Relaxed structures from a DFT study of cyclo[CH2CH2CH2CHCH] adsorbed on Mo(111)

They can include metastable forms and reference structures, such as a clean host or a free molecule. Learned potentials proposed many of the starting structures, and made any amorphous part.

A slab (C5H8Mo84), relaxed in rev-vdW-DF2 with the first 42 atoms held:
97
Lattice="11.7814 0 0 -5.8907 10.203 0 0 0 27.5" pbc="T T F"
Mo 9.257 0.486 6
Mo 1.683 1.943 6
Mo 5.891 3.401 6
Mo -1.683 4.859 6
Mo 2.525 6.316 6
Mo 6.732 7.774 6
Mo -0.841 9.231 6
Mo 6.732 0.972 6.909
Mo -0.841 2.429 6.909
Mo 3.366 3.887 6.909
Mo 7.574 5.344 6.909
Mo 0 6.802 6.909
Mo 4.208 8.26 6.909
Mo -3.366 9.717 6.909
Mo 0 0 7.818
Mo 4.208 1.458 7.818
Mo 8.415 2.915 7.818
Mo 0.842 4.373 7.818
Mo 5.049 5.83 7.818
Mo -2.525 7.288 7.818
Mo 1.683 8.745 7.818
Mo 9.257 0.486 8.727
Mo 1.683 1.943 8.727
Mo 5.891 3.401 8.727
Mo -1.683 4.859 8.727
Mo 2.525 6.316 8.727
Mo 6.732 7.774 8.727
Mo -0.841 9.231 8.727
Mo 6.732 0.972 9.636
Mo -0.841 2.429 9.636
Mo 3.366 3.887 9.636
Mo 7.574 5.344 9.636
Mo 0 6.802 9.636
Mo 4.208 8.26 9.636
Mo -3.366 9.717 9.636
Mo 0 0 10.545
Mo 4.208 1.458 10.545
Mo 8.415 2.915 10.545
Mo 0.842 4.373 10.545
Mo 5.049 5.83 10.545
Mo -2.525 7.288 10.545
Mo 1.683 8.745 10.545
Mo 9.256 0.484 11.465
Mo 1.686 1.946 11.469
Mo 5.886 3.401 11.467
Mo -1.683 4.858 11.459
Mo 2.525 6.31 11.469
Mo 6.733 7.774 11.462
Mo -0.843 9.236 11.468
Mo 6.728 0.967 12.396
Mo -0.839 2.424 12.395
Mo 3.364 3.877 12.384
Mo 7.566 5.341 12.389
Mo 0.001 6.79 12.391
Mo 4.207 8.246 12.392
Mo -3.362 9.721 12.392
Mo 4.189 1.496 13.312
Mo 8.412 2.91 13.289
Mo 0.855 4.363 13.301
Mo 5.035 5.808 13.299
Mo -2.524 7.289 13.284
Mo 1.678 8.743 13.293
Mo 5.881 10.201 13.291
Mo 9.246 0.473 14.28
Mo 1.671 1.948 14.27
Mo 5.886 3.4 14.261
Mo -1.699 4.851 14.252
Mo 2.522 6.297 14.251
Mo 6.74 7.78 14.259
Mo -0.848 9.232 14.28
Mo 6.728 0.978 15.026
Mo -0.847 2.426 15.019
Mo 7.564 5.345 15.011
Mo -0.005 6.781 15.024
Mo 4.209 8.236 15.026
Mo -3.373 9.723 15.019
Mo 3.342 3.94 15.201
Mo 8.422 2.91 15.74
Mo -2.537 7.281 15.736
Mo 1.666 8.738 15.734
Mo 5.884 10.179 15.739
Mo 4.243 1.346 15.769
Mo 0.759 4.377 15.809
Mo 5.097 5.885 15.806
C 2.443 4.241 17.338
C 3.865 4.698 17.337
H 1.751 5.133 17.502
H 3.902 5.824 17.52
H 3.982 1.846 17.927
H 1.607 2.345 18.139
H 5.646 3.627 18.116
C 2.298 3.156 18.418
C 4.619 3.893 18.409
C 3.731 2.666 18.649
H 1.911 3.618 19.345
H 4.681 4.489 19.338
H 3.881 2.204 19.636

A slab (C5H8Mo84), relaxed in rev-vdW-DF2 with the first 42 atoms held:
97
Lattice="11.7814 0 0 -5.8907 10.203 0 0 0 27.5" pbc="T T F"
Mo 9.257 0.486 6
Mo 1.683 1.943 6
Mo 5.891 3.401 6
Mo -1.683 4.859 6
Mo 2.525 6.316 6
Mo 6.732 7.774 6
Mo -0.841 9.231 6
Mo 6.732 0.972 6.909
Mo -0.841 2.429 6.909
Mo 3.366 3.887 6.909
Mo 7.574 5.344 6.909
Mo 0 6.802 6.909
Mo 4.208 8.26 6.909
Mo -3.366 9.717 6.909
Mo 0 0 7.818
Mo 4.208 1.458 7.818
Mo 8.415 2.915 7.818
Mo 0.842 4.373 7.818
Mo 5.049 5.83 7.818
Mo -2.525 7.288 7.818
Mo 1.683 8.745 7.818
Mo 9.257 0.486 8.727
Mo 1.683 1.943 8.727
Mo 5.891 3.401 8.727
Mo -1.683 4.859 8.727
Mo 2.525 6.316 8.727
Mo 6.732 7.774 8.727
Mo -0.841 9.231 8.727
Mo 6.732 0.972 9.636
Mo -0.841 2.429 9.636
Mo 3.366 3.887 9.636
Mo 7.574 5.344 9.636
Mo 0 6.802 9.636
Mo 4.208 8.26 9.636
Mo -3.366 9.717 9.636
Mo 0 0 10.545
Mo 4.208 1.458 10.545
Mo 8.415 2.915 10.545
Mo 0.842 4.373 10.545
Mo 5.049 5.83 10.545
Mo -2.525 7.288 10.545
Mo 1.683 8.745 10.545
Mo 9.259 0.489 11.47
Mo 1.679 1.946 11.464
Mo 5.891 3.404 11.459
Mo -1.681 4.856 11.471
Mo 2.523 6.315 11.471
Mo 6.731 7.778 11.463
Mo -0.841 9.23 11.465
Mo 6.736 0.969 12.392
Mo -0.846 2.432 12.37
Mo 3.358 3.885 12.385
Mo 7.576 5.336 12.393
Mo 0 6.789 12.402
Mo 4.214 8.263 12.398
Mo -3.369 9.713 12.389
Mo -0.009 0.028 13.307
Mo 4.209 1.453 13.289
Mo 8.424 2.914 13.299
Mo 0.811 4.341 13.311
Mo 5.043 5.833 13.286
Mo -2.528 7.292 13.295
Mo 1.677 8.74 13.295
Mo 1.681 1.949 14.227
Mo 9.258 0.487 14.26
Mo 5.881 3.409 14.251
Mo -1.684 4.856 14.26
Mo 2.511 6.307 14.28
Mo 6.726 7.773 14.265
Mo -0.848 9.235 14.279
Mo 6.738 0.98 15.021
Mo 3.365 3.878 15.01
Mo 7.572 5.333 15.018
Mo -0.006 6.787 15.031
Mo 4.22 8.275 15.032
Mo -3.383 9.729 15.022
Mo -0.886 2.386 15.169
Mo 4.221 1.461 15.739
Mo 5.043 5.827 15.736
Mo -2.542 7.303 15.735
Mo 1.678 8.731 15.735
Mo 8.36 2.908 15.802
Mo 0.923 4.42 15.808
Mo -5.839 10.144 15.813
C -0.452 1.819 17.286
C 9.951 2.407 17.35
H 1.451 2.953 17.502
H -0.29 4.841 17.515
H 9.166 1.637 17.562
H -0.413 0.769 17.717
C 0.484 2.772 18.045
H -2.505 4.393 18.115
C -1.8 3.573 18.347
C -0.346 4.046 18.316
H 0.818 2.336 19.004
H -0.028 4.571 19.228
H 9.725 3.197 19.354

A slab (C5H8Mo84), relaxed in rev-vdW-DF2 with the first 42 atoms held:
97
Lattice="11.7814 0 0 -5.8907 10.203 0 0 0 27.5" pbc="T T F"
Mo 9.257 0.486 6
Mo 1.683 1.943 6
Mo 5.891 3.401 6
Mo -1.683 4.859 6
Mo 2.525 6.316 6
Mo 6.732 7.774 6
Mo -0.841 9.231 6
Mo 6.732 0.972 6.909
Mo -0.841 2.429 6.909
Mo 3.366 3.887 6.909
Mo 7.574 5.344 6.909
Mo 0 6.802 6.909
Mo 4.208 8.26 6.909
Mo -3.366 9.717 6.909
Mo 0 0 7.818
Mo 4.208 1.458 7.818
Mo 8.415 2.915 7.818
Mo 0.842 4.373 7.818
Mo 5.049 5.83 7.818
Mo -2.525 7.288 7.818
Mo 1.683 8.745 7.818
Mo 9.257 0.486 8.727
Mo 1.683 1.943 8.727
Mo 5.891 3.401 8.727
Mo -1.683 4.859 8.727
Mo 2.525 6.316 8.727
Mo 6.732 7.774 8.727
Mo -0.841 9.231 8.727
Mo 6.732 0.972 9.636
Mo -0.841 2.429 9.636
Mo 3.366 3.887 9.636
Mo 7.574 5.344 9.636
Mo 0 6.802 9.636
Mo 4.208 8.26 9.636
Mo -3.366 9.717 9.636
Mo 0 0 10.545
Mo 4.208 1.458 10.545
Mo 8.415 2.915 10.545
Mo 0.842 4.373 10.545
Mo 5.049 5.83 10.545
Mo -2.525 7.288 10.545
Mo 1.683 8.745 10.545
Mo 9.26 0.485 11.466
Mo 1.681 1.942 11.463
Mo 5.89 3.402 11.461
Mo -1.684 4.853 11.468
Mo 2.526 6.316 11.464
Mo 6.732 7.776 11.47
Mo -0.842 9.23 11.467
Mo 6.737 0.969 12.392
Mo -0.844 2.421 12.385
Mo 3.358 3.883 12.387
Mo 7.576 5.332 12.4
Mo 0 6.787 12.401
Mo 4.211 8.256 12.391
Mo -3.368 9.71 12.393
Mo -0.015 0.03 13.314
Mo 4.212 1.457 13.292
Mo 8.424 2.902 13.289
Mo 0.831 4.351 13.288
Mo 5.047 5.827 13.29
Mo -2.527 7.284 13.292
Mo 1.671 8.743 13.292
Mo 1.676 1.946 14.243
Mo -1.686 4.838 14.246
Mo 9.248 0.491 14.252
Mo 5.881 3.402 14.256
Mo 2.518 6.318 14.26
Mo 6.724 7.777 14.281
Mo -0.848 9.231 14.279
Mo 6.747 0.985 15.026
Mo 3.336 3.886 15.018
Mo 7.576 5.323 15.024
Mo -0.005 6.776 15.025
Mo 4.196 8.261 15.016
Mo -3.371 9.733 15.019
Mo -0.867 2.483 15.168
Mo 4.21 1.454 15.738
Mo 5.037 5.829 15.735
Mo -2.545 7.293 15.727
Mo 1.676 8.729 15.737
Mo 8.4 2.853 15.837
Mo 0.871 4.334 15.834
Mo 5.92 10.107 15.757
C 10.086 2.546 17.4
C -0.259 3.047 17.4
H 8.292 3.977 17.581
H 0.244 5.288 17.568
H -1.974 5.639 17.749
H 9.973 1.533 17.811
H 0.459 2.326 17.817
C 9.221 3.579 18.138
C -0.227 4.397 18.131
C -1.681 4.808 18.422
H 8.791 3.134 19.047
H 0.393 4.325 19.037
H -1.803 5.166 19.454

A slab (C5H8Mo84), relaxed in rev-vdW-DF2 with the first 42 atoms held:
97
Lattice="11.7814 0 0 -5.8907 10.203 0 0 0 27.5" pbc="T T F"
Mo 9.257 0.486 6
Mo 1.683 1.943 6
Mo 5.891 3.401 6
Mo -1.683 4.859 6
Mo 2.525 6.316 6
Mo 6.732 7.774 6
Mo -0.841 9.231 6
Mo 6.732 0.972 6.909
Mo -0.841 2.429 6.909
Mo 3.366 3.887 6.909
Mo 7.574 5.344 6.909
Mo 0 6.802 6.909
Mo 4.208 8.26 6.909
Mo -3.366 9.717 6.909
Mo 0 0 7.818
Mo 4.208 1.458 7.818
Mo 8.415 2.915 7.818
Mo 0.842 4.373 7.818
Mo 5.049 5.83 7.818
Mo -2.525 7.288 7.818
Mo 1.683 8.745 7.818
Mo 9.257 0.486 8.727
Mo 1.683 1.943 8.727
Mo 5.891 3.401 8.727
Mo -1.683 4.859 8.727
Mo 2.525 6.316 8.727
Mo 6.732 7.774 8.727
Mo -0.841 9.231 8.727
Mo 6.732 0.972 9.636
Mo -0.841 2.429 9.636
Mo 3.366 3.887 9.636
Mo 7.574 5.344 9.636
Mo 0 6.802 9.636
Mo 4.208 8.26 9.636
Mo -3.366 9.717 9.636
Mo 0 0 10.545
Mo 4.208 1.458 10.545
Mo 8.415 2.915 10.545
Mo 0.842 4.373 10.545
Mo 5.049 5.83 10.545
Mo -2.525 7.288 10.545
Mo 1.683 8.745 10.545
Mo 9.254 0.487 11.466
Mo 1.683 1.945 11.46
Mo 5.894 3.399 11.468
Mo -1.686 4.857 11.471
Mo 2.523 6.318 11.461
Mo 6.734 7.775 11.465
Mo -0.839 9.235 11.47
Mo 6.733 0.972 12.374
Mo -0.852 2.428 12.392
Mo 3.365 3.876 12.389
Mo 7.574 5.337 12.398
Mo 0.003 6.803 12.397
Mo 4.206 8.256 12.393
Mo -3.362 9.718 12.396
Mo 4.222 1.458 13.299
Mo 8.384 2.883 13.318
Mo 0.833 4.372 13.286
Mo 5.044 5.835 13.291
Mo -2.529 7.286 13.295
Mo 1.675 8.763 13.298
Mo 5.891 10.199 13.291
Mo 9.252 0.483 14.244
Mo 5.883 3.403 14.246
Mo 1.666 1.949 14.261
Mo -1.693 4.856 14.286
Mo 2.524 6.307 14.263
Mo 6.732 7.781 14.282
Mo -0.84 9.238 14.264
Mo -0.858 2.419 15.019
Mo 3.362 3.875 15.015
Mo 7.56 5.335 15.024
Mo 0.009 6.812 15.03
Mo 4.193 8.264 15.02
Mo -3.357 9.73 15.031
Mo 6.688 0.921 15.168
Mo 0.007 0.005 15.741
Mo 0.834 4.363 15.736
Mo 5.035 5.841 15.738
Mo -2.531 7.278 15.737
Mo 4.143 1.481 15.805
Mo 8.467 2.985 15.783
Mo 1.71 8.691 15.804
C 7.014 0.153 17.305
C 5.859 1.13 17.304
H 4.915 0.597 17.634
H 0.757 9.338 17.643
H 8.828 1.332 17.669
H 6.712 3.116 17.676
C 8.081 0.735 18.248
C 6.253 2.278 18.252
H 5.385 2.723 18.764
H 2.782 10.16 18.754
C 7.294 1.654 19.192
H 7.924 2.4 19.7
H 6.787 1.05 19.963
